Relaxed structures from a DFT study of Mo(CH3C(CH2)(CH3)N)((CH3)3CN)Cl2 adsorbed on Mo(110) precovered with 6.8 N per nm²

They can include metastable forms and reference structures, such as a clean host or a free molecule. Learned potentials proposed many of the starting structures, and made any amorphous part.

A slab (C8Cl2H17Mo101N14), relaxed in rev-vdW-DF2 with the first 50 atoms held:
142
Lattice="13.6343 0 0 -4.5448 12.8545 0 0 0 25" pbc="T T F"
Mo 0 0 6
Mo 2.727 0 6
Mo 5.454 0 6
Mo 8.181 0 6
Mo 10.907 0 6
Mo -0.909 2.571 6
Mo 1.818 2.571 6
Mo 4.545 2.571 6
Mo 7.272 2.571 6
Mo 9.998 2.571 6
Mo -1.818 5.142 6
Mo 0.909 5.142 6
Mo 3.636 5.142 6
Mo 6.363 5.142 6
Mo 9.089 5.142 6
Mo -2.727 7.713 6
Mo 0 7.713 6
Mo 2.727 7.713 6
Mo 5.454 7.713 6
Mo 8.181 7.713 6
Mo -3.636 10.284 6
Mo -0.909 10.284 6
Mo 1.818 10.284 6
Mo 4.545 10.284 6
Mo 7.272 10.284 6
Mo 0.909 1.286 8.226
Mo 3.636 1.286 8.226
Mo 6.363 1.286 8.226
Mo 9.089 1.286 8.226
Mo 11.816 1.286 8.226
Mo 0 3.856 8.226
Mo 2.727 3.856 8.226
Mo 5.454 3.856 8.226
Mo 8.181 3.856 8.226
Mo 10.907 3.856 8.226
Mo -0.909 6.427 8.226
Mo 1.818 6.427 8.226
Mo 4.545 6.427 8.226
Mo 7.272 6.427 8.226
Mo 9.999 6.427 8.226
Mo -1.818 8.998 8.226
Mo 0.909 8.998 8.226
Mo 3.636 8.998 8.226
Mo 6.363 8.998 8.226
Mo 9.089 8.998 8.226
Mo -2.727 11.569 8.226
Mo 0 11.569 8.226
Mo 2.727 11.569 8.226
Mo 5.454 11.569 8.226
Mo 8.181 11.569 8.226
Mo 8.232 0.033 10.434
Mo -0.911 2.596 10.431
Mo 1.845 2.598 10.444
Mo 7.277 2.573 10.417
Mo 10.034 2.598 10.423
Mo 0.92 5.145 10.401
Mo 6.346 5.088 10.436
Mo 9.084 5.123 10.428
Mo 3.609 5.152 10.45
Mo -0.044 7.679 10.39
Mo 5.433 7.659 10.373
Mo 8.139 7.657 10.428
Mo -3.623 10.264 10.386
Mo 1.82 10.276 10.413
Mo 2.772 0.037 10.457
Mo 5.498 0.011 10.51
Mo 4.575 2.584 10.47
Mo 11.786 5.15 10.485
Mo 10.877 7.736 10.48
Mo 2.715 7.761 10.505
Mo -0.91 10.3 10.549
Mo 4.514 10.298 10.523
Mo 7.28 10.27 10.508
Mo 6.411 12.843 10.463
Mo -4.506 12.853 10.476
Mo 0.953 1.322 12.548
Mo 0.705 8.956 12.545
Mo 9.152 1.359 12.569
Mo 0.012 3.853 12.595
Mo -0.868 6.404 12.603
Mo 1.762 6.417 12.597
Mo 4.504 6.384 12.632
Mo 7.19 6.385 12.586
Mo 5.893 8.804 12.589
Mo 8.711 8.819 12.649
Mo 3.676 1.365 12.714
Mo 6.462 1.369 12.711
Mo 8.091 3.836 12.699
Mo 2.683 3.857 12.67
Mo 5.431 3.915 12.721
Mo 9.961 6.333 12.731
Mo 8.522 11.49 12.672
Mo -2.432 11.715 12.736
Mo 5.785 11.723 12.711
Mo 11.917 1.287 12.814
Mo 10.834 3.784 12.751
Mo -2.227 8.829 12.84
N 4.475 10.154 12.798
N -0.902 10.29 12.779
Mo 3.032 11.586 12.769
Mo 0.463 11.735 12.808
N 9.967 10.23 13.366
Mo 3.212 8.745 13.587
N 7.344 8.06 13.715
N 1.796 10.236 13.677
N 8.062 0.299 13.761
N 2.244 0.48 13.786
N 12.313 2.957 13.767
N 9.477 4.762 13.803
N -2.279 7.202 13.828
N 7.233 12.439 13.796
N 5.084 0.496 13.853
N 4.845 5.189 14.426
C 6.628 3.504 14.637
Mo 3.1 6.115 14.803
H 7.708 3.557 14.908
Cl 0.521 6.504 14.91
H 6.315 2.504 14.996
Cl 2.18 3.803 15.104
H 7.515 6.026 15.068
C 5.858 4.624 15.395
N 3.334 7.976 15.36
C 6.816 5.717 15.861
H 4.436 10.427 15.889
H 6.272 6.617 16.181
H 1.949 10.132 16.25
H 4.497 3.174 16.302
H 5.579 9.116 16.306
C 5.141 4.01 16.603
C 4.65 9.622 16.612
H 7.435 5.346 16.693
C 3.479 8.632 16.682
H 1.326 8.66 17.037
C 2.169 9.366 17.006
H 4.523 4.756 17.128
H 5.894 3.634 17.312
H 4.701 7.048 17.567
H 4.813 10.091 17.593
C 3.745 7.558 17.744
H 2.934 6.81 17.755
H 2.254 9.855 17.988
H 3.785 8.017 18.743

A slab (C8Cl2H17Mo101N14), relaxed in rev-vdW-DF2 with the first 50 atoms held:
142
Lattice="13.6343 0 0 -4.5448 12.8545 0 0 0 25" pbc="T T F"
Mo 0 0 6
Mo 2.727 0 6
Mo 5.454 0 6
Mo 8.181 0 6
Mo 10.907 0 6
Mo -0.909 2.571 6
Mo 1.818 2.571 6
Mo 4.545 2.571 6
Mo 7.272 2.571 6
Mo 9.998 2.571 6
Mo -1.818 5.142 6
Mo 0.909 5.142 6
Mo 3.636 5.142 6
Mo 6.363 5.142 6
Mo 9.089 5.142 6
Mo -2.727 7.713 6
Mo 0 7.713 6
Mo 2.727 7.713 6
Mo 5.454 7.713 6
Mo 8.181 7.713 6
Mo -3.636 10.284 6
Mo -0.909 10.284 6
Mo 1.818 10.284 6
Mo 4.545 10.284 6
Mo 7.272 10.284 6
Mo 0.909 1.286 8.226
Mo 3.636 1.286 8.226
Mo 6.363 1.286 8.226
Mo 9.089 1.286 8.226
Mo 11.816 1.286 8.226
Mo 0 3.856 8.226
Mo 2.727 3.856 8.226
Mo 5.454 3.856 8.226
Mo 8.181 3.856 8.226
Mo 10.907 3.856 8.226
Mo -0.909 6.427 8.226
Mo 1.818 6.427 8.226
Mo 4.545 6.427 8.226
Mo 7.272 6.427 8.226
Mo 9.999 6.427 8.226
Mo -1.818 8.998 8.226
Mo 0.909 8.998 8.226
Mo 3.636 8.998 8.226
Mo 6.363 8.998 8.226
Mo 9.089 8.998 8.226
Mo -2.727 11.569 8.226
Mo 0 11.569 8.226
Mo 2.727 11.569 8.226
Mo 5.454 11.569 8.226
Mo 8.181 11.569 8.226
Mo 8.232 0.033 10.434
Mo -0.911 2.596 10.431
Mo 1.845 2.598 10.444
Mo 7.277 2.573 10.416
Mo 10.034 2.598 10.423
Mo 0.919 5.144 10.402
Mo 6.346 5.088 10.434
Mo 9.084 5.123 10.428
Mo 3.609 5.152 10.449
Mo -0.045 7.679 10.389
Mo 5.433 7.659 10.373
Mo 8.138 7.657 10.429
Mo -3.623 10.264 10.386
Mo 1.82 10.275 10.413
Mo 2.772 0.037 10.457
Mo 5.498 0.011 10.51
Mo 4.575 2.584 10.47
Mo 11.786 5.149 10.486
Mo 10.877 7.736 10.48
Mo 2.715 7.761 10.505
Mo -0.91 10.299 10.549
Mo 4.514 10.297 10.523
Mo 7.28 10.27 10.508
Mo 6.411 12.843 10.463
Mo -4.506 12.853 10.476
Mo 0.953 1.321 12.548
Mo 0.704 8.955 12.546
Mo 9.153 1.358 12.569
Mo 0.013 3.853 12.596
Mo -0.869 6.405 12.603
Mo 1.761 6.418 12.595
Mo 4.503 6.383 12.632
Mo 7.189 6.383 12.584
Mo 5.895 8.803 12.59
Mo 8.711 8.818 12.649
Mo 3.675 1.363 12.714
Mo 6.461 1.369 12.714
Mo 8.092 3.836 12.697
Mo 2.683 3.856 12.671
Mo 5.43 3.913 12.716
Mo 9.961 6.333 12.731
Mo 8.522 11.489 12.672
Mo -2.432 11.714 12.737
Mo 5.786 11.723 12.711
Mo 11.917 1.287 12.814
Mo 10.834 3.784 12.752
Mo -2.228 8.829 12.841
N 4.476 10.154 12.8
N -0.903 10.29 12.779
Mo 3.033 11.586 12.77
Mo 0.463 11.734 12.807
N 9.967 10.23 13.368
Mo 3.212 8.745 13.587
N 7.346 8.054 13.716
N 1.797 10.235 13.675
N 8.061 0.301 13.762
N 2.243 0.48 13.786
N 12.311 2.957 13.767
N 9.475 4.763 13.804
N -2.28 7.203 13.829
N 7.234 12.44 13.796
N 5.083 0.494 13.854
N 4.834 5.177 14.423
C 6.624 3.494 14.63
Mo 3.095 6.115 14.802
H 7.704 3.561 14.899
Cl 0.52 6.521 14.91
H 6.327 2.489 14.99
Cl 2.157 3.808 15.1
H 7.484 6.028 15.087
C 5.843 4.603 15.392
N 3.339 7.975 15.359
C 6.792 5.695 15.877
H 4.551 10.368 15.906
H 6.24 6.582 16.218
H 2.051 10.198 16.243
H 4.483 3.136 16.272
H 5.624 9.004 16.33
C 5.119 3.972 16.587
C 4.718 9.553 16.629
H 7.417 5.312 16.699
C 3.499 8.62 16.684
H 1.346 8.754 17.013
C 2.223 9.417 16.997
H 4.492 4.708 17.115
H 5.869 3.592 17.298
H 4.63 6.975 17.578
H 4.893 10.011 17.614
H 2.85 6.826 17.746
C 3.699 7.532 17.746
H 2.321 9.896 17.982
H 3.751 7.985 18.747

A slab (C8Cl2H17Mo101N14), relaxed in rev-vdW-DF2 with the first 50 atoms held:
142
Lattice="13.6343 0 0 -4.5448 12.8545 0 0 0 25" pbc="T T F"
Mo 0 0 6
Mo 2.727 0 6
Mo 5.454 0 6
Mo 8.181 0 6
Mo 10.907 0 6
Mo -0.909 2.571 6
Mo 1.818 2.571 6
Mo 4.545 2.571 6
Mo 7.272 2.571 6
Mo 9.998 2.571 6
Mo -1.818 5.142 6
Mo 0.909 5.142 6
Mo 3.636 5.142 6
Mo 6.363 5.142 6
Mo 9.089 5.142 6
Mo -2.727 7.713 6
Mo 0 7.713 6
Mo 2.727 7.713 6
Mo 5.454 7.713 6
Mo 8.181 7.713 6
Mo -3.636 10.284 6
Mo -0.909 10.284 6
Mo 1.818 10.284 6
Mo 4.545 10.284 6
Mo 7.272 10.284 6
Mo 0.909 1.286 8.226
Mo 3.636 1.286 8.226
Mo 6.363 1.286 8.226
Mo 9.089 1.286 8.226
Mo 11.816 1.286 8.226
Mo 0 3.856 8.226
Mo 2.727 3.856 8.226
Mo 5.454 3.856 8.226
Mo 8.181 3.856 8.226
Mo 10.907 3.856 8.226
Mo -0.909 6.427 8.226
Mo 1.818 6.427 8.226
Mo 4.545 6.427 8.226
Mo 7.272 6.427 8.226
Mo 9.999 6.427 8.226
Mo -1.818 8.998 8.226
Mo 0.909 8.998 8.226
Mo 3.636 8.998 8.226
Mo 6.363 8.998 8.226
Mo 9.089 8.998 8.226
Mo -2.727 11.569 8.226
Mo 0 11.569 8.226
Mo 2.727 11.569 8.226
Mo 5.454 11.569 8.226
Mo 8.181 11.569 8.226
Mo 2.759 0.028 10.441
Mo 7.296 2.546 10.425
Mo 1.844 2.589 10.448
Mo 9.989 2.564 10.427
Mo 12.705 2.61 10.441
Mo 0.908 5.138 10.448
Mo 6.351 5.109 10.442
Mo -0.045 7.691 10.383
Mo 5.416 7.691 10.379
Mo 8.139 7.666 10.438
Mo -3.626 10.27 10.41
Mo 4.587 10.326 10.369
Mo 3.666 12.834 10.403
Mo 0.017 0.019 10.458
Mo 10.953 0.025 10.455
Mo 4.575 2.589 10.457
Mo 9.085 5.107 10.461
Mo 11.788 5.144 10.458
Mo 3.596 5.158 10.467
Mo 10.884 7.727 10.459
Mo 2.709 7.766 10.529
Mo 1.844 10.28 10.461
Mo 7.271 10.28 10.512
Mo 0.937 12.846 10.516
Mo -0.891 10.301 10.569
Mo 0.881 1.332 12.546
Mo 9.07 1.251 12.601
Mo 0.127 3.829 12.648
Mo 5.459 3.862 12.6
Mo 1.711 6.455 12.601
Mo 7.08 6.452 12.641
Mo 0.671 8.895 12.593
Mo 3.021 11.418 12.588
Mo 8.444 11.586 12.645
Mo 6.443 1.313 12.672
Mo 11.857 1.297 12.682
Mo 3.669 1.359 12.7
Mo 8.154 3.839 12.732
Mo -0.961 6.345 12.674
Mo 9.845 6.336 12.747
Mo 4.436 6.388 12.656
Mo 5.654 8.937 12.699
Mo 8.56 8.865 12.651
Mo -2.397 11.738 12.715
Mo 5.655 11.679 12.722
Mo 10.963 3.818 12.778
Mo 2.82 3.856 12.754
Mo -2.278 8.832 12.766
N -0.939 10.293 12.798
Mo 0.497 11.7 12.929
N 9.894 10.28 13.129
N 4.448 10.273 13.607
N 9.749 2.624 13.742
N 7.131 8.196 13.704
N 1.76 10.233 13.711
N 2.203 0.51 13.768
N -1.289 4.666 13.765
N 8.437 5.527 13.767
N -2.421 7.248 13.799
Mo 3.166 8.724 13.783
N 7.103 12.509 13.752
N 5.07 0.48 13.881
N 4.482 4.84 14.268
C 6.471 3.26 14.52
Mo 2.944 6.11 14.814
H 6.389 2.211 14.875
H 7.485 3.576 14.855
Cl 1.585 3.923 14.941
Cl 0.493 7.003 14.923
C 5.414 4.149 15.277
H 6.705 5.912 15.464
N 3.374 7.877 15.516
H 4.064 2.466 15.64
C 6.123 5.227 16.096
C 4.586 3.255 16.2
H 5.276 9.644 16.274
H 2.901 10.437 16.344
H 5.382 5.814 16.656
H 3.837 3.846 16.752
H 6.812 4.757 16.815
H 5.726 8.021 16.848
H 5.254 2.778 16.933
C 3.574 8.427 16.876
H 1.595 9.353 16.889
C 5.04 8.864 17.012
C 2.644 9.638 17.055
H 3.845 6.457 17.807
H 2.155 7.048 17.795
C 3.209 7.35 17.907
H 5.217 9.273 18.018
H 2.745 10.033 18.077
H 3.345 7.739 18.927

A slab (C8Cl2H17Mo101N14), relaxed in rev-vdW-DF2 with the first 50 atoms held:
142
Lattice="13.6343 0 0 -4.5448 12.8545 0 0 0 25" pbc="T T F"
Mo 0 0 6
Mo 2.727 0 6
Mo 5.454 0 6
Mo 8.181 0 6
Mo 10.907 0 6
Mo -0.909 2.571 6
Mo 1.818 2.571 6
Mo 4.545 2.571 6
Mo 7.272 2.571 6
Mo 9.998 2.571 6
Mo -1.818 5.142 6
Mo 0.909 5.142 6
Mo 3.636 5.142 6
Mo 6.363 5.142 6
Mo 9.089 5.142 6
Mo -2.727 7.713 6
Mo 0 7.713 6
Mo 2.727 7.713 6
Mo 5.454 7.713 6
Mo 8.181 7.713 6
Mo -3.636 10.284 6
Mo -0.909 10.284 6
Mo 1.818 10.284 6
Mo 4.545 10.284 6
Mo 7.272 10.284 6
Mo 0.909 1.286 8.226
Mo 3.636 1.286 8.226
Mo 6.363 1.286 8.226
Mo 9.089 1.286 8.226
Mo 11.816 1.286 8.226
Mo 0 3.856 8.226
Mo 2.727 3.856 8.226
Mo 5.454 3.856 8.226
Mo 8.181 3.856 8.226
Mo 10.907 3.856 8.226
Mo -0.909 6.427 8.226
Mo 1.818 6.427 8.226
Mo 4.545 6.427 8.226
Mo 7.272 6.427 8.226
Mo 9.999 6.427 8.226
Mo -1.818 8.998 8.226
Mo 0.909 8.998 8.226
Mo 3.636 8.998 8.226
Mo 6.363 8.998 8.226
Mo 9.089 8.998 8.226
Mo -2.727 11.569 8.226
Mo 0 11.569 8.226
Mo 2.727 11.569 8.226
Mo 5.454 11.569 8.226
Mo 8.181 11.569 8.226
Mo -0.908 2.607 10.423
Mo 1.85 2.578 10.437
Mo 10.022 2.59 10.425
Mo 0.887 5.108 10.418
Mo 6.333 5.127 10.424
Mo 9.076 5.108 10.425
Mo -0.055 7.68 10.373
Mo 5.408 7.697 10.439
Mo 8.124 7.671 10.428
Mo -3.619 10.272 10.403
Mo 0.048 0.009 10.463
Mo 2.787 0.021 10.454
Mo 5.489 0.02 10.463
Mo 8.216 0.017 10.45
Mo 10.957 0.035 10.474
Mo 4.576 2.591 10.451
Mo 7.312 2.563 10.45
Mo 3.603 5.145 10.47
Mo 11.789 5.141 10.454
Mo 2.707 7.695 10.461
Mo 10.859 7.723 10.501
Mo 1.839 10.28 10.534
Mo 4.559 10.306 10.502
Mo 7.3 10.293 10.512
Mo -0.917 10.276 10.559
Mo 0.944 1.339 12.545
Mo 1.659 6.353 12.539
Mo 5.444 3.875 12.582
Mo 9.89 6.332 12.614
Mo 7.204 6.381 12.607
Mo 0.501 8.767 12.552
Mo 6.091 8.919 12.613
Mo 3.671 1.34 12.691
Mo 11.985 1.345 12.66
Mo 6.461 1.391 12.74
Mo 9.216 1.414 12.743
Mo 0.115 3.809 12.67
Mo 8.089 3.903 12.672
Mo -1.015 6.303 12.714
Mo 8.756 8.855 12.674
Mo 8.567 11.511 12.71
Mo 0.467 11.72 12.726
Mo 5.876 11.813 12.707
Mo 2.813 3.872 12.762
Mo 10.915 3.858 12.832
Mo 4.52 6.366 12.762
Mo 3.313 8.736 12.787
Mo -2.397 11.717 12.756
Mo 3.192 11.729 12.751
Mo -2.269 8.818 12.88
N 1.886 10.198 12.911
N -0.92 10.288 12.906
N 4.646 10.255 12.867
N 9.967 10.264 13.461
N 5.05 0.423 13.815
N 7.932 0.403 13.849
N 2.238 0.495 13.797
N 9.547 2.965 13.849
N -1.289 4.64 13.819
N -2.508 7.18 13.848
N 7.469 7.951 13.764
N 7.321 12.595 13.775
N 4.434 4.667 14.272
C 6.5 3.237 14.462
N 3.675 7.733 14.572
Mo 2.832 5.927 14.654
H 6.545 2.189 14.845
H 7.497 3.649 14.766
Cl 0.572 7.191 14.829
Cl 1.503 3.766 14.97
C 5.399 4.026 15.263
H 5.805 9.416 15.337
H 3.614 10.508 15.29
H 6.656 5.795 15.438
H 4.13 2.276 15.594
H 2.118 9.623 15.715
C 3.947 8.422 15.891
H 6.049 7.797 16.024
C 3.181 9.754 15.962
C 6.111 5.091 16.09
C 5.437 8.702 16.092
C 4.627 3.069 16.17
H 3.859 3.614 16.742
H 5.407 5.658 16.71
H 6.84 4.609 16.759
H 5.321 2.596 16.881
H 3.764 6.493 16.965
H 2.294 7.526 17.026
C 3.394 7.532 17.026
H 3.249 10.156 16.985
H 5.594 9.166 17.078
H 3.72 7.915 18.006

A slab (Mo100N12), relaxed in rev-vdW-DF2 with the first 50 atoms held:
112
Lattice="13.6343 0 0 -4.5448 12.8545 0 0 0 25" pbc="T T F"
Mo 0 0 6
Mo 2.727 0 6
Mo 5.454 0 6
Mo 8.181 0 6
Mo 10.907 0 6
Mo -0.909 2.571 6
Mo 1.818 2.571 6
Mo 4.545 2.571 6
Mo 7.272 2.571 6
Mo 9.998 2.571 6
Mo -1.818 5.142 6
Mo 0.909 5.142 6
Mo 3.636 5.142 6
Mo 6.363 5.142 6
Mo 9.089 5.142 6
Mo -2.727 7.713 6
Mo 0 7.713 6
Mo 2.727 7.713 6
Mo 5.454 7.713 6
Mo 8.181 7.713 6
Mo -3.636 10.284 6
Mo -0.909 10.284 6
Mo 1.818 10.284 6
Mo 4.545 10.284 6
Mo 7.272 10.284 6
Mo 0.909 1.286 8.226
Mo 3.636 1.286 8.226
Mo 6.363 1.286 8.226
Mo 9.089 1.286 8.226
Mo 11.816 1.286 8.226
Mo 0 3.856 8.226
Mo 2.727 3.856 8.226
Mo 5.454 3.856 8.226
Mo 8.181 3.856 8.226
Mo 10.907 3.856 8.226
Mo -0.909 6.427 8.226
Mo 1.818 6.427 8.226
Mo 4.545 6.427 8.226
Mo 7.272 6.427 8.226
Mo 9.999 6.427 8.226
Mo -1.818 8.998 8.226
Mo 0.909 8.998 8.226
Mo 3.636 8.998 8.226
Mo 6.363 8.998 8.226
Mo 9.089 8.998 8.226
Mo -2.727 11.569 8.226
Mo 0 11.569 8.226
Mo 2.727 11.569 8.226
Mo 5.454 11.569 8.226
Mo 8.181 11.569 8.226
Mo 0.024 0.018 10.447
Mo 10.959 0.025 10.444
Mo -0.912 2.613 10.43
Mo 1.856 2.578 10.421
Mo 4.593 2.575 10.438
Mo 7.303 2.563 10.413
Mo 10.004 2.577 10.437
Mo 0.906 5.137 10.433
Mo 3.625 5.148 10.434
Mo 6.346 5.134 10.448
Mo -0.062 7.682 10.404
Mo 2.655 7.7 10.432
Mo 1.82 10.284 10.441
Mo 4.531 10.292 10.418
Mo 3.688 12.853 10.408
Mo 2.765 0.017 10.451
Mo 9.073 5.106 10.481
Mo 11.793 5.153 10.481
Mo 5.385 7.728 10.475
Mo 8.142 7.668 10.472
Mo 10.882 7.701 10.455
Mo -3.623 10.257 10.472
Mo 7.257 10.271 10.52
Mo 0.96 12.852 10.527
Mo -0.882 10.319 10.552
Mo 5.407 3.908 12.546
Mo 0.923 1.335 12.572
Mo 9.103 1.344 12.615
Mo 6.456 1.36 12.647
Mo 0.159 3.79 12.622
Mo 2.777 3.87 12.578
Mo 1.802 6.367 12.562
Mo 4.409 6.447 12.584
Mo 0.654 8.85 12.584
Mo 3.098 11.583 12.623
Mo 8.454 11.564 12.625
Mo 11.945 1.32 12.656
Mo 3.698 1.379 12.737
Mo 8.125 3.869 12.707
Mo -0.886 6.296 12.7
Mo 7.009 6.448 12.744
Mo 8.681 8.757 12.692
Mo 3.312 8.93 12.681
Mo -2.338 11.738 12.723
Mo 5.724 11.784 12.722
Mo 10.974 3.82 12.818
Mo 9.844 6.307 12.8
Mo -2.173 8.761 12.752
Mo 5.947 9.132 12.762
N -0.879 10.288 12.814
N 9.973 10.244 12.861
Mo 0.554 11.708 12.937
N 1.822 10.184 13.52
N 4.551 10.363 13.534
N 2.248 0.486 13.786
N 9.636 2.768 13.77
N -1.185 4.626 13.782
N 8.391 5.485 13.79
N -2.344 7.174 13.796
N 7.238 8.14 13.809
N 7.197 12.582 13.756
N 5.148 0.532 13.863
